Relaxed crystal structures

Ba2CdAs2 (Cmc21), relaxed in HSEsol:
{"group": "Cmc2_1", "cell": {"a": 4.558, "b": 17.238, "c": 8.048}, "sites": [["Ba", "4a", 0, 0.0392, 0], ["Ba", "4a", 0, 0.2043, 0.3367], ["Cd", "4a", 0, 0.4062, 0.1475], ["As", "4a", 0, 0.1713, 0.7263], ["As", "4a", 0, 0.4407, 0.8014]]}

LiBaInAs2 (I-4m2), relaxed in HSEsol:
{"group": "I-4m2", "cell": {"a": 4.214, "c": 13.683}, "sites": [["Ba", "2a", 0, 0, 0], ["Li", "2c", 0, 0.5, 0.25], ["In", "2d", 0, 0.5, 0.75], ["As", "4e", 0, 0, 0.3698]]}

LiBaYAs2 (I-4m2), relaxed in HSEsol:
{"group": "I-4m2", "cell": {"a": 4.406, "c": 13.805}, "sites": [["Ba", "2a", 0, 0, 0], ["Li", "2c", 0, 0.5, 0.25], ["Y", "2d", 0, 0.5, 0.75], ["As", "4e", 0, 0, 0.3675]]}

NaBaInAs2 (I-4m2), relaxed in HSEsol:
{"group": "I-4m2", "cell": {"a": 4.369, "c": 13.709}, "sites": [["Ba", "2a", 0, 0, 0], ["Na", "2c", 0, 0.5, 0.25], ["In", "2d", 0, 0.5, 0.75], ["As", "4e", 0, 0, 0.3753]]}
